Relaxed structures from a DFT study of TiCl4 adsorbed on 4H-SiC(0001), with one OH on each top Si atom

They can include metastable forms and reference structures, such as a clean host or a free molecule. Learned potentials proposed many of the starting structures, and made any amorphous part.

A slab (C48Cl4H24O12Si48Ti), relaxed in r2SCAN+rVV10 with the first 36 atoms held:
137
Lattice="10.6518 0 0 -5.3259 9.2248 0 0 0 32" pbc="T T F"
H 0 0 5
H 5.326 0 5
H 2.663 1.538 5
H 7.989 1.538 5
H 0 3.075 5
H 5.326 3.075 5
H -2.663 4.613 5
H 2.663 4.613 5
H 0 6.15 5
H 5.326 6.15 5
H -2.663 7.688 5
H 2.663 7.688 5
C 0 0 6.098
C 5.326 0 6.098
C 2.663 1.537 6.098
C 7.989 1.537 6.098
C 0 3.075 6.098
C 5.326 3.075 6.098
C -2.663 4.612 6.098
C 2.663 4.612 6.098
C 0 6.15 6.098
C 5.326 6.15 6.098
C -2.663 7.687 6.098
C 2.663 7.687 6.098
Si 3.551 0 6.729
Si 8.877 0 6.729
Si 0.888 1.537 6.729
Si 6.213 1.537 6.729
Si -1.775 3.075 6.729
Si 3.551 3.075 6.729
Si 0.888 4.612 6.729
Si 6.213 4.612 6.729
Si -1.775 6.15 6.729
Si 3.551 6.15 6.729
Si -4.438 7.687 6.729
Si 0.888 7.687 6.729
C 3.551 0.001 8.617
C 8.877 0.001 8.617
C 0.888 1.536 8.617
C 6.214 1.536 8.617
C -1.775 3.076 8.617
C 3.551 3.076 8.617
C 0.888 4.611 8.617
C 6.214 4.611 8.617
C -1.775 6.151 8.617
C 3.551 6.151 8.617
C -4.438 7.686 8.617
C 0.888 7.686 8.617
Si 2.663 1.539 9.245
Si 7.989 1.539 9.246
Si 0 3.074 9.246
Si 5.326 3.073 9.246
Si -2.663 4.614 9.246
Si 2.663 4.614 9.245
Si 0 6.148 9.246
Si 5.326 6.148 9.246
Si -2.662 7.689 9.246
Si 2.663 7.689 9.246
Si -5.325 9.223 9.245
Si 0 9.223 9.246
C 2.663 1.542 11.128
C 7.989 1.542 11.129
C 0 3.071 11.129
C 5.326 3.07 11.129
C -2.663 4.617 11.129
C 2.663 4.617 11.128
C 0 6.145 11.13
C 5.327 6.146 11.128
C -2.662 7.692 11.129
C 2.663 7.692 11.129
C 0.001 9.22 11.129
C 5.327 9.22 11.128
Si 1.776 0.007 11.763
Si 7.102 0.007 11.764
Si 4.439 1.531 11.763
Si 9.765 1.531 11.762
Si 1.776 3.082 11.763
Si 7.102 3.081 11.764
Si -0.888 4.606 11.765
Si 4.439 4.606 11.762
Si -3.55 6.157 11.763
Si 1.776 6.156 11.764
Si -0.887 7.681 11.764
Si 4.438 7.681 11.763
C 1.781 0.017 13.654
C 7.107 0.018 13.656
C 4.444 1.52 13.654
C 9.771 1.52 13.652
C 1.782 3.092 13.653
C 7.107 3.092 13.655
C -0.883 4.595 13.659
C 4.444 4.596 13.653
C -3.545 6.167 13.654
C 1.781 6.167 13.655
C -0.881 7.671 13.655
C 4.444 7.671 13.654
Si 2.676 1.557 14.264
Si 8.003 1.558 14.263
Si 0.014 3.053 14.261
Si 5.337 3.055 14.263
Si -2.653 4.631 14.266
Si 2.676 4.632 14.264
Si 0.013 6.131 14.265
Si 5.337 6.131 14.26
Si -2.65 7.708 14.263
Si 2.675 7.707 14.264
Si -5.313 9.205 14.264
Si 0.013 9.206 14.265
O 2.778 1.634 15.913
O 8.118 1.636 15.91
O 0.123 2.97 15.909
O 5.435 2.984 15.911
O -2.575 4.714 15.919
O 2.777 4.709 15.913
O 0.124 6.059 15.913
O 5.441 6.056 15.909
O -2.545 7.784 15.911
O 2.78 7.784 15.913
O -5.21 9.127 15.913
O 0.117 9.132 15.914
H 1.98 2.005 16.322
H 7.33 2.007 16.336
H -0.67 2.594 16.324
H 4.641 2.611 16.324
H 1.982 5.084 16.322
H 7.282 5.128 16.297
H -0.669 5.698 16.34
H 4.651 5.677 16.324
H -3.342 8.152 16.325
H 1.982 8.152 16.324
H -0.681 8.764 16.326
H 4.643 8.758 16.322
Cl -0.507 4.343 18.86
Cl -3.536 6.225 18.859
Cl 6.99 2.664 18.953
Ti -2.555 4.427 19.584
Cl -2.522 4.481 21.754

A slab (C48Cl4H24O12Si48Ti), relaxed in r2SCAN+rVV10 with the first 36 atoms held:
137
Lattice="10.6518 0 0 -5.3259 9.2248 0 0 0 32" pbc="T T F"
H 0 0 5
H 5.326 0 5
H 2.663 1.538 5
H 7.989 1.538 5
H 0 3.075 5
H 5.326 3.075 5
H -2.663 4.613 5
H 2.663 4.613 5
H 0 6.15 5
H 5.326 6.15 5
H -2.663 7.688 5
H 2.663 7.688 5
C 0 0 6.098
C 5.326 0 6.098
C 2.663 1.537 6.098
C 7.989 1.537 6.098
C 0 3.075 6.098
C 5.326 3.075 6.098
C -2.663 4.612 6.098
C 2.663 4.612 6.098
C 0 6.15 6.098
C 5.326 6.15 6.098
C -2.663 7.687 6.098
C 2.663 7.687 6.098
Si 3.551 0 6.729
Si 8.877 0 6.729
Si 0.888 1.537 6.729
Si 6.213 1.537 6.729
Si -1.775 3.075 6.729
Si 3.551 3.075 6.729
Si 0.888 4.612 6.729
Si 6.213 4.612 6.729
Si -1.775 6.15 6.729
Si 3.551 6.15 6.729
Si -4.438 7.687 6.729
Si 0.888 7.687 6.729
C 3.551 0.001 8.617
C 8.877 0.001 8.617
C 0.888 1.536 8.617
C 6.214 1.536 8.617
C -1.775 3.076 8.617
C 3.551 3.076 8.617
C 0.888 4.611 8.617
C 6.213 4.611 8.617
C -1.775 6.151 8.617
C 3.551 6.151 8.617
C -4.438 7.686 8.617
C 0.888 7.686 8.617
Si 2.663 1.539 9.246
Si 7.989 1.539 9.246
Si 0 3.073 9.246
Si 5.326 3.073 9.246
Si -2.663 4.614 9.247
Si 2.663 4.614 9.246
Si 0 6.148 9.246
Si 5.326 6.148 9.246
Si -2.663 7.689 9.246
Si 2.663 7.689 9.246
Si -5.326 9.223 9.246
Si 0 9.223 9.246
C 2.663 1.542 11.129
C 7.989 1.542 11.13
C 0 3.07 11.129
C 5.326 3.07 11.13
C -2.663 4.616 11.13
C 2.663 4.617 11.129
C 0 6.145 11.129
C 5.326 6.145 11.13
C -2.663 7.691 11.13
C 2.663 7.692 11.129
C 0 9.22 11.13
C 5.326 9.22 11.129
Si 1.775 0.006 11.764
Si 7.101 0.006 11.764
Si 4.439 1.531 11.764
Si 9.765 1.531 11.764
Si 1.775 3.081 11.764
Si 7.101 3.081 11.766
Si -0.887 4.606 11.764
Si 4.438 4.606 11.764
Si -3.551 6.156 11.765
Si 1.775 6.157 11.763
Si -0.888 7.681 11.765
Si 4.438 7.681 11.764
C 1.78 0.016 13.656
C 7.106 0.017 13.656
C 4.444 1.52 13.655
C 9.77 1.521 13.655
C 1.781 3.092 13.655
C 7.105 3.091 13.66
C -0.882 4.595 13.656
C 4.443 4.596 13.655
C -3.545 6.166 13.657
C 1.78 6.168 13.654
C -0.883 7.67 13.657
C 4.443 7.671 13.656
Si 2.675 1.556 14.262
Si 8.002 1.556 14.264
Si 0.013 3.055 14.265
Si 5.336 3.056 14.267
Si -2.65 4.632 14.266
Si 2.674 4.633 14.262
Si 0.012 6.13 14.265
Si 5.337 6.13 14.264
Si -2.651 7.706 14.267
Si 2.675 7.707 14.265
Si -5.314 9.205 14.265
Si 0.012 9.205 14.264
O 2.782 1.629 15.911
O 8.121 1.625 15.911
O 0.119 2.978 15.914
O 5.414 2.977 15.919
O -2.538 4.703 15.913
O 2.775 4.713 15.91
O 0.116 6.053 15.914
O 5.438 6.056 15.912
O -2.549 7.782 15.915
O 2.776 7.781 15.914
O -5.209 9.128 15.913
O 0.118 9.13 15.913
H 1.986 1.996 16.328
H 7.321 1.957 16.348
H -0.68 2.612 16.326
H 4.607 2.591 16.301
H 1.977 5.081 16.321
H 7.32 5.063 16.34
H -0.681 5.684 16.325
H 4.642 5.689 16.327
H -3.349 8.144 16.326
H 1.976 8.146 16.325
H -0.68 8.771 16.33
H 4.644 8.766 16.326
Cl 3.481 3.271 18.84
Cl 6.543 1.459 18.891
Cl 6.573 5.041 18.954
Ti 5.519 3.246 19.588
Cl 5.459 3.208 21.758

A slab (C48Cl4H24O12Si48Ti), relaxed in r2SCAN+rVV10 with the first 36 atoms held:
137
Lattice="10.6518 0 0 -5.3259 9.2248 0 0 0 32" pbc="T T F"
H 0 0 5
H 5.326 0 5
H 2.663 1.538 5
H 7.989 1.538 5
H 0 3.075 5
H 5.326 3.075 5
H -2.663 4.613 5
H 2.663 4.613 5
H 0 6.15 5
H 5.326 6.15 5
H -2.663 7.688 5
H 2.663 7.688 5
C 0 0 6.098
C 5.326 0 6.098
C 2.663 1.537 6.098
C 7.989 1.537 6.098
C 0 3.075 6.098
C 5.326 3.075 6.098
C -2.663 4.612 6.098
C 2.663 4.612 6.098
C 0 6.15 6.098
C 5.326 6.15 6.098
C -2.663 7.687 6.098
C 2.663 7.687 6.098
Si 3.551 0 6.729
Si 8.877 0 6.729
Si 0.888 1.537 6.729
Si 6.213 1.537 6.729
Si -1.775 3.075 6.729
Si 3.551 3.075 6.729
Si 0.888 4.612 6.729
Si 6.213 4.612 6.729
Si -1.775 6.15 6.729
Si 3.551 6.15 6.729
Si -4.438 7.687 6.729
Si 0.888 7.687 6.729
C 3.551 0.001 8.617
C 8.877 0.001 8.617
C 0.888 1.536 8.617
C 6.213 1.536 8.617
C -1.775 3.076 8.617
C 3.551 3.076 8.617
C 0.888 4.611 8.617
C 6.213 4.611 8.617
C -1.775 6.151 8.617
C 3.551 6.151 8.617
C -4.438 7.686 8.617
C 0.888 7.686 8.617
Si 2.663 1.539 9.246
Si 7.989 1.539 9.246
Si 0 3.073 9.246
Si 5.326 3.073 9.246
Si -2.663 4.614 9.246
Si 2.663 4.614 9.246
Si 0 6.148 9.246
Si 5.326 6.148 9.246
Si -2.663 7.689 9.246
Si 2.663 7.689 9.246
Si -5.326 9.223 9.246
Si 0 9.223 9.247
C 2.663 1.542 11.13
C 7.989 1.541 11.129
C 0 3.07 11.129
C 5.326 3.07 11.13
C -2.663 4.617 11.128
C 2.663 4.617 11.13
C 0 6.145 11.13
C 5.326 6.145 11.13
C -2.663 7.692 11.129
C 2.663 7.691 11.13
C 0 9.22 11.13
C 5.326 9.22 11.129
Si 1.775 0.006 11.764
Si 7.101 0.006 11.765
Si 4.438 1.531 11.765
Si 9.764 1.53 11.764
Si 1.775 3.081 11.764
Si 7.102 3.081 11.763
Si -0.888 4.606 11.764
Si 4.438 4.606 11.764
Si -3.55 6.156 11.763
Si 1.775 6.156 11.765
Si -0.888 7.681 11.765
Si 4.438 7.681 11.764
C 1.78 0.016 13.656
C 7.106 0.017 13.658
C 4.443 1.52 13.657
C 9.769 1.519 13.654
C 1.78 3.092 13.656
C 7.107 3.092 13.654
C -0.883 4.596 13.655
C 4.444 4.595 13.657
C -3.545 6.167 13.654
C 1.781 6.166 13.658
C -0.882 7.669 13.657
C 4.443 7.67 13.656
Si 2.673 1.557 14.265
Si 8.001 1.557 14.265
Si 0.01 3.055 14.262
Si 5.339 3.055 14.263
Si -2.651 4.632 14.265
Si 2.675 4.631 14.266
Si 0.012 6.129 14.267
Si 5.339 6.13 14.263
Si -2.651 7.707 14.265
Si 2.675 7.706 14.267
Si -5.314 9.205 14.265
Si 0.011 9.205 14.266
O 2.775 1.629 15.913
O 8.104 1.635 15.914
O 0.105 2.977 15.91
O 5.448 2.976 15.912
O -2.55 4.708 15.913
O 2.78 4.704 15.915
O 0.116 6.051 15.915
O 5.451 6.056 15.91
O -2.547 7.783 15.914
O 2.78 7.782 15.916
O -5.212 9.13 15.914
O 0.111 9.13 15.915
H 1.976 1.991 16.331
H 7.308 2.01 16.323
H -0.693 2.603 16.317
H 4.675 2.559 16.324
H 1.982 5.07 16.33
H 7.304 5.077 16.323
H -0.682 5.683 16.327
H 4.66 5.688 16.335
H 1.982 8.146 16.329
H -3.345 8.15 16.326
H -0.689 8.762 16.325
H 4.643 8.761 16.325
Cl 4.54 1.605 18.89
Cl 1.492 3.434 18.863
Cl 4.611 5.163 19.014
Ti 3.525 3.38 19.628
Cl 3.464 3.299 21.797

A slab (C48Cl4H24O12Si48Ti), relaxed in r2SCAN+rVV10 with the first 36 atoms held:
137
Lattice="10.6518 0 0 -5.3259 9.2248 0 0 0 32" pbc="T T F"
H 0 0 5
H 5.326 0 5
H 2.663 1.538 5
H 7.989 1.538 5
H 0 3.075 5
H 5.326 3.075 5
H -2.663 4.613 5
H 2.663 4.613 5
H 0 6.15 5
H 5.326 6.15 5
H -2.663 7.688 5
H 2.663 7.688 5
C 0 0 6.098
C 5.326 0 6.098
C 2.663 1.537 6.098
C 7.989 1.537 6.098
C 0 3.075 6.098
C 5.326 3.075 6.098
C -2.663 4.612 6.098
C 2.663 4.612 6.098
C 0 6.15 6.098
C 5.326 6.15 6.098
C -2.663 7.687 6.098
C 2.663 7.687 6.098
Si 3.551 0 6.729
Si 8.877 0 6.729
Si 0.888 1.537 6.729
Si 6.213 1.537 6.729
Si -1.775 3.075 6.729
Si 3.551 3.075 6.729
Si 0.888 4.612 6.729
Si 6.213 4.612 6.729
Si -1.775 6.15 6.729
Si 3.551 6.15 6.729
Si -4.438 7.687 6.729
Si 0.888 7.687 6.729
C 3.551 0.001 8.617
C 8.877 0.001 8.617
C 0.888 1.536 8.617
C 6.213 1.536 8.617
C -1.775 3.076 8.617
C 3.551 3.076 8.617
C 0.888 4.611 8.617
C 6.213 4.611 8.617
C -1.775 6.151 8.617
C 3.551 6.151 8.617
C -4.438 7.686 8.617
C 0.888 7.686 8.617
Si 2.663 1.539 9.246
Si 7.989 1.539 9.246
Si 0 3.073 9.246
Si 5.326 3.073 9.246
Si -2.663 4.614 9.246
Si 2.663 4.614 9.246
Si 0 6.148 9.246
Si 5.326 6.148 9.246
Si -2.663 7.689 9.246
Si 2.663 7.689 9.246
Si -5.326 9.223 9.246
Si 0 9.223 9.246
C 2.663 1.542 11.129
C 7.989 1.542 11.13
C 0 3.07 11.129
C 5.326 3.071 11.13
C -2.663 4.617 11.129
C 2.663 4.617 11.129
C 0 6.146 11.129
C 5.326 6.146 11.129
C -2.663 7.692 11.129
C 2.663 7.692 11.13
C 0 9.22 11.13
C 5.326 9.221 11.129
Si 1.775 0.006 11.764
Si 7.101 0.007 11.765
Si 4.438 1.531 11.764
Si 9.764 1.531 11.765
Si 1.775 3.081 11.764
Si 7.101 3.082 11.765
Si -0.887 4.606 11.764
Si 4.438 4.606 11.764
Si -3.55 6.156 11.764
Si 1.775 6.156 11.764
Si -0.888 7.681 11.765
Si 4.438 7.681 11.764
C 1.78 0.016 13.655
C 7.106 0.018 13.658
C 4.444 1.521 13.656
C 9.769 1.521 13.657
C 1.78 3.092 13.655
C 7.106 3.092 13.657
C -0.881 4.596 13.655
C 4.444 4.596 13.656
C -3.545 6.167 13.655
C 1.781 6.167 13.656
C -0.882 7.671 13.657
C 4.443 7.671 13.655
Si 2.674 1.556 14.262
Si 8.001 1.558 14.268
Si 0.012 3.056 14.265
Si 5.337 3.056 14.266
Si -2.65 4.633 14.263
Si 2.675 4.631 14.265
Si 0.012 6.13 14.266
Si 5.339 6.132 14.262
Si -2.651 7.707 14.266
Si 2.675 7.707 14.264
Si -5.314 9.206 14.266
Si 0.012 9.206 14.267
O 2.774 1.627 15.91
O 8.104 1.636 15.917
O 0.117 2.981 15.914
O 5.437 2.979 15.916
O -2.538 4.71 15.91
O 2.776 4.703 15.913
O 0.116 6.054 15.915
O 5.447 6.064 15.91
O -2.548 7.783 15.914
O 2.78 7.782 15.914
O -5.212 9.13 15.915
O 0.113 9.131 15.916
H 1.982 2.006 16.324
H 7.307 2.007 16.329
H -0.681 2.613 16.326
H 4.646 2.593 16.326
H 1.979 5.068 16.328
H 7.317 5.068 16.333
H -0.683 5.687 16.324
H 4.631 5.752 16.332
H -3.348 8.146 16.326
H 1.981 8.146 16.327
H -0.685 8.764 16.326
H 4.642 8.763 16.326
Cl 3.733 2.559 18.937
Cl 3.713 6.12 18.86
Cl 6.806 4.358 18.963
Ti 4.736 4.36 19.626
Cl 4.686 4.411 21.796
